Relaxed structures from a DFT study of AlH(iPr-amd) adsorbed on Al/Co-terminated CoAl(110)

They can include metastable forms and reference structures, such as a clean host or a free molecule. Learned potentials proposed many of the starting structures, and made any amorphous part.

A slab (Al57C8Co56H18N2), relaxed in rev-vdW-DF2 with the first 56 atoms held:
141
Lattice="13.9062 0 0 -4.6354 11.472 0 0 0 25" pbc="T T F"
Al 0 0 6
Al 6.953 0 6
Co 4.635 0.819 6
Co 11.589 0.819 6
Al 2.318 1.639 6
Al 9.271 1.639 6
Co 0 2.458 6
Co 6.953 2.458 6
Al 4.635 3.278 6
Al 11.589 3.278 6
Co 2.318 4.097 6
Co 9.271 4.097 6
Al 0 4.917 6
Al 6.953 4.917 6
Co -2.318 5.736 6
Co 4.635 5.736 6
Al 2.318 6.555 6
Al 9.271 6.555 6
Co 0 7.375 6
Co 6.953 7.375 6
Al -2.318 8.194 6
Al 4.635 8.194 6
Co 2.318 9.014 6
Co 9.271 9.014 6
Al 0 9.833 6
Al 6.953 9.833 6
Co -2.318 10.653 6
Co 4.635 10.653 6
Al 3.477 0 8.007
Al 10.43 0 8.007
Co 1.159 0.819 8.007
Co 8.112 0.819 8.007
Al 5.794 1.639 8.007
Al 12.747 1.639 8.007
Co 3.477 2.458 8.007
Co 10.43 2.458 8.007
Al 1.159 3.278 8.007
Al 8.112 3.278 8.007
Co -1.159 4.097 8.007
Co 5.794 4.097 8.007
Al 3.477 4.917 8.007
Al 10.43 4.917 8.007
Co 1.159 5.736 8.007
Co 8.112 5.736 8.007
Al -1.159 6.555 8.007
Al 5.794 6.555 8.007
Co 3.477 7.375 8.007
Co 10.43 7.375 8.007
Al 1.159 8.194 8.007
Al 8.112 8.194 8.007
Co -1.159 9.014 8.007
Co 5.794 9.014 8.007
Al -3.477 9.833 8.007
Al 3.477 9.833 8.007
Co 1.159 10.653 8.007
Co 8.112 10.653 8.007
Al 0.004 0.003 10.019
Co 4.627 0.82 9.986
Co 11.592 0.821 9.996
Al 2.318 1.639 10.025
Al 9.275 1.638 10.012
Co 0.004 2.459 9.997
Co 6.946 2.477 10.003
Al 4.633 3.276 10.033
Al 11.59 3.279 10.019
Co 2.315 4.089 9.985
Co 9.269 4.099 9.996
Al -0.003 4.916 10.01
Al 6.957 4.918 10.033
Co 4.651 5.722 10.003
Co 11.586 5.737 9.994
Al 2.312 6.56 10.008
Al 9.271 6.556 10.017
Co -0.006 7.376 9.99
Co 6.955 7.372 9.995
Al -2.32 8.197 10.019
Al 4.637 8.196 10.011
Co 2.318 9.012 9.989
Co 9.27 9.015 9.995
Al -0.002 9.832 10.01
Al 6.955 9.834 10.018
Co -2.317 10.657 9.997
Co 4.64 10.651 9.993
Al 2.322 11.466 10.008
Co 8.122 0.817 11.93
Co 10.429 2.456 11.943
Co -1.143 4.102 11.94
Co 1.136 5.737 11.93
Co 8.123 5.742 11.947
Co 3.479 7.384 11.93
Co 10.423 7.374 11.944
Co -1.154 9.027 11.941
Co 5.792 9.012 11.943
Co 1.153 10.633 11.931
Co 8.116 10.658 11.94
Co 1.167 0.826 11.951
Al 5.807 1.592 12.028
Co 3.501 2.475 12.005
Al 3.436 4.944 12.025
Al 12.75 1.647 12.13
Al 1.18 3.275 12.148
Al 8.122 3.266 12.108
Co 5.802 4.102 12.091
Al 10.443 4.912 12.132
Al -1.169 6.567 12.13
Al 5.787 6.567 12.11
Al 1.157 8.187 12.123
Al 8.11 8.204 12.131
Al -3.471 9.833 12.127
Al 3.477 9.835 12.124
Al 5.8 11.469 12.132
Al 3.481 0.02 12.15
H 6.11 4.329 13.583
Al 4.56 3.231 14.005
H 7.59 1.373 14.59
H 1.618 5.283 14.571
H 3.763 6.724 14.601
H 0.897 11.28 14.592
N 5.221 2.358 15.625
N 3.931 4.15 15.598
C 7.504 1.442 15.688
C 1.697 5.189 15.668
C 3.791 6.607 15.698
C 0.855 11.383 15.69
H 7.901 2.42 16
H 1.247 4.227 15.958
H 4.842 6.667 16.018
H -0.193 11.262 16.003
H 8.138 0.651 16.116
C 6.049 1.267 16.13
C 3.157 5.277 16.116
H 1.105 6.004 16.112
H 3.24 7.455 16.134
H 1.451 10.564 16.12
C 4.585 3.271 16.372
H 6.029 1.292 17.232
H 3.173 5.229 17.218
C 4.581 3.334 17.871
H 3.55 3.282 18.248
H 5.009 4.289 18.209
H 5.155 2.52 18.321

A slab (Al57C8Co56H18N2), relaxed in rev-vdW-DF2 with the first 56 atoms held:
141
Lattice="13.9062 0 0 -4.6354 11.472 0 0 0 25" pbc="T T F"
Al 0 0 6
Al 6.953 0 6
Co 4.635 0.819 6
Co 11.589 0.819 6
Al 2.318 1.639 6
Al 9.271 1.639 6
Co 0 2.458 6
Co 6.953 2.458 6
Al 4.635 3.278 6
Al 11.589 3.278 6
Co 2.318 4.097 6
Co 9.271 4.097 6
Al 0 4.917 6
Al 6.953 4.917 6
Co -2.318 5.736 6
Co 4.635 5.736 6
Al 2.318 6.555 6
Al 9.271 6.555 6
Co 0 7.375 6
Co 6.953 7.375 6
Al -2.318 8.194 6
Al 4.635 8.194 6
Co 2.318 9.014 6
Co 9.271 9.014 6
Al 0 9.833 6
Al 6.953 9.833 6
Co -2.318 10.653 6
Co 4.635 10.653 6
Al 3.477 0 8.007
Al 10.43 0 8.007
Co 1.159 0.819 8.007
Co 8.112 0.819 8.007
Al 5.794 1.639 8.007
Al 12.747 1.639 8.007
Co 3.477 2.458 8.007
Co 10.43 2.458 8.007
Al 1.159 3.278 8.007
Al 8.112 3.278 8.007
Co -1.159 4.097 8.007
Co 5.794 4.097 8.007
Al 3.477 4.917 8.007
Al 10.43 4.917 8.007
Co 1.159 5.736 8.007
Co 8.112 5.736 8.007
Al -1.159 6.555 8.007
Al 5.794 6.555 8.007
Co 3.477 7.375 8.007
Co 10.43 7.375 8.007
Al 1.159 8.194 8.007
Al 8.112 8.194 8.007
Co -1.159 9.014 8.007
Co 5.794 9.014 8.007
Al -3.477 9.833 8.007
Al 3.477 9.833 8.007
Co 1.159 10.653 8.007
Co 8.112 10.653 8.007
Al 6.955 0.002 10.021
Co 4.634 0.82 9.997
Co 11.585 0.811 9.982
Al 2.321 1.641 10.031
Al 9.268 1.639 10.011
Co 0.017 2.446 9.999
Co 6.951 2.46 9.996
Al 4.635 3.278 10.018
Al 11.582 3.283 10.007
Co 2.318 4.093 9.997
Co 9.265 4.099 9.992
Al 0.001 4.919 10.011
Al 6.951 4.919 10.02
Co -2.318 5.735 9.989
Co 4.635 5.737 9.996
Al 2.319 6.555 10.019
Al 9.269 6.554 10.011
Co 0.005 7.373 9.994
Co 6.954 7.378 9.998
Al -2.314 8.188 10.009
Al 4.639 8.197 10.02
Co 2.321 9.015 9.997
Co 9.264 9.013 9.985
Al 0.003 9.832 10.013
Al 6.952 9.831 10.018
Co -2.326 10.671 10.004
Co 4.639 10.654 9.998
Al 9.27 11.47 10.027
Co 8.128 0.826 11.943
Co 3.484 2.463 11.947
Co 10.408 2.464 11.931
Co -1.159 4.112 11.926
Co 5.788 4.096 11.944
Co 1.154 5.733 11.944
Co 8.117 5.75 11.942
Co 3.481 7.381 11.941
Co 10.426 7.354 11.931
Co -1.15 9.008 11.931
Co 5.807 9.023 11.948
Co 1.158 10.649 11.944
Al 12.705 1.676 12.014
Al -3.464 9.781 12.04
Co 8.13 10.665 11.983
Co 1.164 0.825 12.081
Al 5.805 1.634 12.132
Al 1.142 3.289 12.12
Al 8.104 3.29 12.135
Al 3.473 4.926 12.13
Al 10.429 4.911 12.132
Al -1.161 6.558 12.134
Al 5.801 6.558 12.127
Al 1.163 8.19 12.134
Al 3.481 9.842 12.129
Al -1.152 11.455 12.112
Al 10.451 0.004 12.152
Al 8.122 8.213 12.156
H 1.469 1.058 13.57
Al 9.17 11.441 13.967
H 11.62 2.23 14.578
H -1.783 9.714 14.808
H 10.105 8.123 14.949
N 12.941 0.921 15.403
C 11.917 1.943 15.607
H -0.569 3.585 15.694
N -4.177 10.74 15.677
H 10.291 0.507 15.756
C -1.883 9.901 15.89
C 10.048 8.331 16.03
H -1.513 10.917 16.096
H 9.849 2.168 16.211
H 11.696 4.005 16.239
C 13.563 0.146 16.302
C 10.645 1.411 16.274
C 12.465 3.217 16.255
H 9 8.217 16.345
C -3.339 9.741 16.331
H -1.236 9.179 16.411
H 10.656 7.575 16.55
H 10.791 1.166 17.337
H -1.139 3.06 17.302
H -3.389 9.902 17.422
C 13.417 0.215 17.793
H 12.782 1.049 18.097
H 8.344 10.752 18.175
H 0.497 0.334 18.263

A slab (Al57C8Co56H18N2), relaxed in rev-vdW-DF2 with the first 56 atoms held:
141
Lattice="13.9062 0 0 -4.6354 11.472 0 0 0 25" pbc="T T F"
Al 0 0 6
Al 6.953 0 6
Co 4.635 0.819 6
Co 11.589 0.819 6
Al 2.318 1.639 6
Al 9.271 1.639 6
Co 0 2.458 6
Co 6.953 2.458 6
Al 4.635 3.278 6
Al 11.589 3.278 6
Co 2.318 4.097 6
Co 9.271 4.097 6
Al 0 4.917 6
Al 6.953 4.917 6
Co -2.318 5.736 6
Co 4.635 5.736 6
Al 2.318 6.555 6
Al 9.271 6.555 6
Co 0 7.375 6
Co 6.953 7.375 6
Al -2.318 8.194 6
Al 4.635 8.194 6
Co 2.318 9.014 6
Co 9.271 9.014 6
Al 0 9.833 6
Al 6.953 9.833 6
Co -2.318 10.653 6
Co 4.635 10.653 6
Al 3.477 0 8.007
Al 10.43 0 8.007
Co 1.159 0.819 8.007
Co 8.112 0.819 8.007
Al 5.794 1.639 8.007
Al 12.747 1.639 8.007
Co 3.477 2.458 8.007
Co 10.43 2.458 8.007
Al 1.159 3.278 8.007
Al 8.112 3.278 8.007
Co -1.159 4.097 8.007
Co 5.794 4.097 8.007
Al 3.477 4.917 8.007
Al 10.43 4.917 8.007
Co 1.159 5.736 8.007
Co 8.112 5.736 8.007
Al -1.159 6.555 8.007
Al 5.794 6.555 8.007
Co 3.477 7.375 8.007
Co 10.43 7.375 8.007
Al 1.159 8.194 8.007
Al 8.112 8.194 8.007
Co -1.159 9.014 8.007
Co 5.794 9.014 8.007
Al -3.477 9.833 8.007
Al 3.477 9.833 8.007
Co 1.159 10.653 8.007
Co 8.112 10.653 8.007
Al 0.002 0.001 10.019
Co 4.633 0.811 9.985
Co 11.587 0.821 9.996
Al 2.315 1.638 10.009
Al 9.274 1.64 10.033
Co 6.969 2.443 10.004
Co -0.002 2.459 9.994
Al 4.63 3.282 10.008
Al 11.589 3.278 10.018
Co 2.312 4.098 9.99
Co 9.272 4.093 9.995
Al -0.002 4.918 10.019
Al 6.954 4.918 10.011
Co -2.318 5.737 9.995
Co 4.636 5.734 9.989
Al 2.315 6.554 10.01
Al 9.273 6.555 10.018
Co 0 7.379 9.997
Co 6.958 7.373 9.993
Al -2.314 8.197 10.019
Al 4.639 8.187 10.008
Co 2.31 9.014 9.985
Co 9.274 9.015 9.996
Al 0 9.833 10.024
Al 6.957 9.832 10.012
Co -2.314 10.653 9.997
Co 4.628 10.671 10.003
Al 2.315 11.47 10.033
Co 1.174 0.824 11.94
Co 3.453 2.458 11.929
Co 10.441 2.464 11.947
Co -1.165 4.096 11.944
Co 5.797 4.105 11.931
Co 1.163 5.748 11.941
Co 8.11 5.733 11.943
Co 3.471 7.354 11.931
Co 10.434 7.38 11.94
Co 5.804 9.011 11.93
Co 8.112 10.649 11.943
Al 5.753 1.665 12.027
Co -1.15 9.02 11.95
Al 3.489 9.785 12.025
Co 1.183 10.668 12.003
Co 8.119 0.822 12.092
Al 12.76 1.633 12.132
Al 1.149 3.288 12.13
Al 8.104 3.288 12.111
Al 3.474 4.908 12.123
Al 10.428 4.926 12.131
Al -1.153 6.555 12.127
Al 5.795 6.556 12.124
Al 1.163 8.213 12.149
Al 8.118 8.191 12.132
Al -3.474 9.841 12.13
Al -1.138 11.469 12.148
Al 5.805 11.46 12.108
H 8.426 1.041 13.587
Al 2.243 11.413 14.005
H 3.904 1.934 14.605
H 6.023 3.412 14.604
H 3.223 7.978 14.562
H 5.273 9.555 14.585
N 6.249 0.846 15.605
N 2.894 10.519 15.618
C 3.997 1.843 15.701
C 6.065 3.299 15.702
C 3.174 8.072 15.661
C 5.181 9.612 15.684
H 3.569 0.874 15.998
H 7.118 3.382 16.011
H 2.125 7.943 15.966
H 5.572 10.588 16.008
C 5.461 1.959 16.13
H 5.501 4.137 16.14
H 3.77 7.25 16.087
H 5.816 8.819 16.107
C 3.724 9.425 16.116
H 3.396 2.648 16.151
C 2.257 11.425 16.372
H 5.493 1.914 17.232
H 3.699 9.44 17.218
C 2.242 11.468 17.872
H 7.302 0.945 18.227
H 1.207 11.41 18.24
H 2.811 10.647 18.315

A slab (Al57C8Co56H18N2), relaxed in rev-vdW-DF2 with the first 56 atoms held:
141
Lattice="13.9062 0 0 -4.6354 11.472 0 0 0 25" pbc="T T F"
Al 0 0 6
Al 6.953 0 6
Co 4.635 0.819 6
Co 11.589 0.819 6
Al 2.318 1.639 6
Al 9.271 1.639 6
Co 0 2.458 6
Co 6.953 2.458 6
Al 4.635 3.278 6
Al 11.589 3.278 6
Co 2.318 4.097 6
Co 9.271 4.097 6
Al 0 4.917 6
Al 6.953 4.917 6
Co -2.318 5.736 6
Co 4.635 5.736 6
Al 2.318 6.555 6
Al 9.271 6.555 6
Co 0 7.375 6
Co 6.953 7.375 6
Al -2.318 8.194 6
Al 4.635 8.194 6
Co 2.318 9.014 6
Co 9.271 9.014 6
Al 0 9.833 6
Al 6.953 9.833 6
Co -2.318 10.653 6
Co 4.635 10.653 6
Al 3.477 0 8.007
Al 10.43 0 8.007
Co 1.159 0.819 8.007
Co 8.112 0.819 8.007
Al 5.794 1.639 8.007
Al 12.747 1.639 8.007
Co 3.477 2.458 8.007
Co 10.43 2.458 8.007
Al 1.159 3.278 8.007
Al 8.112 3.278 8.007
Co -1.159 4.097 8.007
Co 5.794 4.097 8.007
Al 3.477 4.917 8.007
Al 10.43 4.917 8.007
Co 1.159 5.736 8.007
Co 8.112 5.736 8.007
Al -1.159 6.555 8.007
Al 5.794 6.555 8.007
Co 3.477 7.375 8.007
Co 10.43 7.375 8.007
Al 1.159 8.194 8.007
Al 8.112 8.194 8.007
Co -1.159 9.014 8.007
Co 5.794 9.014 8.007
Al -3.477 9.833 8.007
Al 3.477 9.833 8.007
Co 1.159 10.653 8.007
Co 8.112 10.653 8.007
Al 0.002 0.001 10.019
Co 4.633 0.811 9.986
Co 11.587 0.821 9.996
Al 2.315 1.638 10.01
Al 9.274 1.64 10.033
Co 6.969 2.443 10.004
Co -0.002 2.459 9.994
Al 4.63 3.282 10.009
Al 11.589 3.278 10.018
Co 2.312 4.098 9.99
Co 9.272 4.093 9.995
Al -0.002 4.918 10.019
Al 6.955 4.918 10.011
Co -2.318 5.737 9.995
Co 4.636 5.734 9.989
Al 2.316 6.554 10.01
Al 9.273 6.555 10.018
Co 0 7.379 9.997
Co 6.958 7.373 9.993
Al -2.314 8.197 10.019
Al 4.64 8.187 10.008
Co 2.31 9.014 9.985
Co 9.274 9.015 9.996
Al 0.001 9.833 10.025
Al 6.958 9.832 10.012
Co -2.313 10.653 9.998
Co 4.628 10.671 10.003
Al 2.315 11.47 10.033
Co 1.175 0.824 11.941
Co 3.454 2.459 11.93
Co 10.441 2.464 11.947
Co -1.165 4.096 11.944
Co 5.798 4.106 11.93
Co 1.164 5.749 11.941
Co 8.11 5.733 11.943
Co 3.471 7.354 11.931
Co 10.434 7.38 11.94
Co 5.805 9.011 11.93
Co 8.112 10.649 11.943
Al 5.754 1.665 12.028
Co -1.15 9.02 11.951
Al 3.49 9.786 12.024
Co 1.184 10.669 12.005
Co 8.12 0.822 12.092
Al 12.761 1.633 12.132
Al 1.15 3.288 12.13
Al 8.105 3.288 12.11
Al 3.475 4.908 12.123
Al 10.428 4.926 12.131
Al -1.153 6.555 12.127
Al 5.795 6.556 12.124
Al 1.163 8.213 12.149
Al 8.118 8.19 12.132
Al -3.474 9.841 12.13
Al -1.138 11.469 12.149
Al 5.805 11.46 12.108
H 8.431 1.042 13.584
Al 2.247 11.412 14.005
H 3.974 2.019 14.589
H 6.133 3.435 14.636
H 3.227 7.981 14.552
H 5.286 9.546 14.583
N 6.269 0.85 15.608
N 2.912 10.521 15.616
C 4.049 1.915 15.686
C 6.161 3.307 15.732
C 3.176 8.072 15.652
C 5.194 9.598 15.682
H 3.586 0.958 15.968
H 2.126 7.95 15.954
H 5.592 10.57 16.011
C 5.51 1.981 16.136
H 3.468 2.735 16.135
H 7.213 3.351 16.052
H 3.766 7.246 16.077
H 5.822 8.798 16.102
C 3.735 9.421 16.111
H 5.62 4.157 16.177
C 2.29 11.436 16.372
H 5.524 1.922 17.238
H 3.708 9.431 17.214
C 6.938 0.022 17.872
H 7.367 0.977 18.209
H 2.883 10.68 18.314
H 1.275 11.438 18.26
